Relaxed surfaces of FePtSi (Pnma)

Miller indices refer to the conventional cell with roughly a = 6.2 Å, b = 3.8 Å, c = 7.2 Å. A slab's termination, or an adsorbate's site, needn't be the most stable one. Unless it was free, the lattice is the bulk crystal's, which may come from another functional.

A (100) slab (8 Fe, 8 Pt and 8 Si atoms, net moment 1.5 μB), relaxed in r2SCAN:
24
Lattice="3.7992 0 0 0 7.2291 0 0 0 25.8044" pbc="T T F"
Fe 0.95 1.232 7.39
Si 2.849 2.587 7.717
Pt 0.95 3.928 7.955
Si 0.95 6.234 8.35
Pt 2.849 0.455 8.938
Fe 2.849 4.863 9.621
Fe 0.95 2.354 10.124
Pt 0.95 6.721 10.785
Si 2.849 0.857 11.375
Si 0.95 4.464 11.399
Pt 2.849 3.129 11.972
Fe 2.849 6.002 12.696
Fe 0.95 1.227 13.108
Pt 0.95 4.1 13.832
Si 2.849 2.765 14.406
Si 0.95 6.373 14.43
Pt 2.849 0.508 15.019
Fe 2.849 4.875 15.681
Fe 0.95 2.366 16.183
Pt 0.95 6.774 16.866
Si 2.849 0.995 17.455
Pt 2.849 3.301 17.85
Si 0.95 4.642 18.087
Fe 2.849 5.997 18.414

A (210) slab (20 Fe, 20 Pt and 20 Si atoms), relaxed in r2SCAN:
60
Lattice="7.2291 0 0 0 9.6824 0 0 0 24.7458" pbc="T T F"
Si 6.417 1.908 7.168
Si 4.426 6.749 7.168
Fe 4.926 4.321 7.371
Fe 5.918 9.163 7.371
Pt 4.142 1.571 7.539
Pt 6.702 6.412 7.539
Pt 0.436 3.814 7.751
Pt 3.178 8.656 7.751
Si 2.734 3.46 8.044
Si 0.881 8.3 8.044
Fe 1.276 1.128 8.136
Fe 2.339 5.97 8.136
Si 4.4 0.102 9.456
Si 6.444 4.943 9.456
Fe 5.966 2.461 9.626
Fe 4.878 7.302 9.626
Pt 4.131 4.612 9.87
Pt 6.713 9.453 9.871
Pt 3.11 2.017 10.127
Pt 0.505 6.859 10.127
Fe 1.306 4.198 10.442
Fe 2.309 9.039 10.442
Si 0.84 1.648 10.577
Si 2.775 6.489 10.577
Si 4.463 3.125 11.804
Si 6.381 7.967 11.804
Fe 4.856 0.63 11.939
Fe 5.988 5.471 11.939
Pt 6.757 2.814 12.241
Pt 4.086 7.655 12.241
Pt 0.472 0.168 12.505
Pt 3.143 5.009 12.504
Fe 2.373 2.351 12.807
Fe 1.241 7.192 12.807
Si 0.848 4.697 12.942
Si 2.767 9.539 12.942
Si 6.389 1.333 14.169
Si 4.454 6.174 14.169
Fe 4.92 3.625 14.304
Fe 5.923 8.466 14.304
Pt 4.119 0.964 14.619
Pt 6.724 5.805 14.619
Pt 0.516 3.211 14.875
Pt 3.098 8.052 14.875
Fe 1.263 0.52 15.12
Fe 2.352 5.361 15.12
Si 2.829 2.88 15.29
Si 0.785 7.721 15.29
Fe 5.953 1.853 16.61
Fe 4.89 6.694 16.609
Si 6.349 4.363 16.702
Si 4.495 9.204 16.702
Pt 4.051 4.008 16.995
Pt 6.793 8.85 16.995
Pt 3.087 1.41 17.207
Pt 0.527 6.251 17.207
Fe 1.312 3.501 17.375
Fe 2.303 8.343 17.375
Si 0.812 1.074 17.578
Si 2.803 5.915 17.577

A (101) slab (12 Fe, 12 Pt and 12 Si atoms, net moment 3.4 μB), relaxed in r2SCAN:
36
Lattice="3.7992 0 0 0 9.3953 0 0 0 27.2806" pbc="T T F"
Si 2.849 7.538 7.546
Pt 0.95 2.211 7.795
Fe 2.849 4.109 7.837
Pt 0.95 6.119 7.753
Si 2.849 0.778 7.981
Fe 0.95 8.74 8.454
Si 0.95 4.374 9.364
Fe 2.849 6.463 9.743
Fe 0.95 1.867 10.245
Pt 2.849 9.303 10.314
Si 0.95 7.81 10.721
Pt 2.849 3.748 10.785
Pt 0.95 5.645 11.661
Si 2.849 1.681 12.041
Pt 0.95 0.179 12.416
Fe 2.849 7.441 12.724
Fe 0.95 3.028 12.944
Si 2.849 5.019 12.963
Fe 2.849 0.805 14.337
Si 0.95 8.209 14.317
Fe 0.95 5.787 14.557
Pt 2.849 3.654 14.864
Si 0.95 2.152 15.24
Pt 2.849 7.583 15.62
Pt 0.95 0.085 16.495
Si 2.849 5.419 16.56
Fe 2.849 1.966 17.036
Pt 0.95 3.925 16.967
Fe 0.95 6.766 17.537
Si 2.849 8.854 17.917
Fe 2.849 4.489 18.827
Si 0.95 3.055 19.3
Fe 0.95 9.119 19.444
Pt 2.849 1.622 19.486
Pt 2.849 7.11 19.528
Si 0.95 5.691 19.734

A (112) slab (20 Fe, 20 Pt and 20 Si atoms, net moment 2.4 μB), relaxed in r2SCAN:
60
Lattice="7.1026 0 0 -3.0381 9.6683 0 0 0 25.1234" pbc="T T F"
Pt 6.146 1.764 7.219
Si 4.409 7.082 7.163
Si 1.524 9.589 7.163
Pt 3.478 4.958 7.559
Pt -0.715 5.992 7.708
Fe 0.926 3.873 7.804
Fe 1.697 7.105 7.83
Fe -0.742 8.881 7.805
Si 5.512 3.782 8.012
Si 1.164 1.293 8.124
Fe 3.537 1.902 8.183
Pt 3.703 8.954 8.268
Si 2.263 4.927 9.532
Si -0.21 7.32 9.564
Pt 1.277 9.315 9.609
Fe 4.416 6.632 9.82
Fe 6.238 1.661 10.024
Pt 1.74 2.631 10.091
Pt 4.372 3.798 10.16
Fe -0.204 4.747 10.201
Fe -1.37 9.446 10.234
Si 3.367 8.672 10.671
Pt 1.816 6.811 10.822
Si 3.841 1.543 10.86
Si 0.209 2.786 11.911
Pt -0.774 7.131 11.884
Si 4.787 5.268 11.969
Fe 2.364 4.494 12.28
Fe 1.19 9.177 12.418
Pt 6.848 0.476 12.458
Pt 2.287 1.656 12.665
Fe 4.906 2.623 12.705
Fe 3.733 7.306 12.843
Pt -0.232 4.669 13.239
Si 1.31 6.532 13.155
Si -1.214 9.014 13.212
Si 5.294 0.588 14.263
Pt 4.28 4.989 14.302
Si 2.729 3.128 14.452
Fe 0.364 2.354 14.889
Fe -0.802 7.053 14.922
Pt 1.725 8.002 14.963
Pt -2.746 9.169 15.033
Fe 2.897 0.471 15.099
Fe 1.68 5.168 15.303
Pt 4.819 2.485 15.514
Si -0.796 4.48 15.56
Si 3.833 6.873 15.591
Fe 5.598 0.23 16.94
Pt 2.393 2.846 16.855
Si 0.868 0.839 16.999
Si 0.585 8.017 17.112
Fe -0.264 2.919 17.319
Fe 4.4 4.695 17.294
Fe -1.931 7.927 17.319
Pt -0.291 5.808 17.415
Pt 2.618 6.841 17.564
Pt 2.989 0.368 17.905
Si 4.573 2.21 17.96
Si 1.687 4.718 17.96
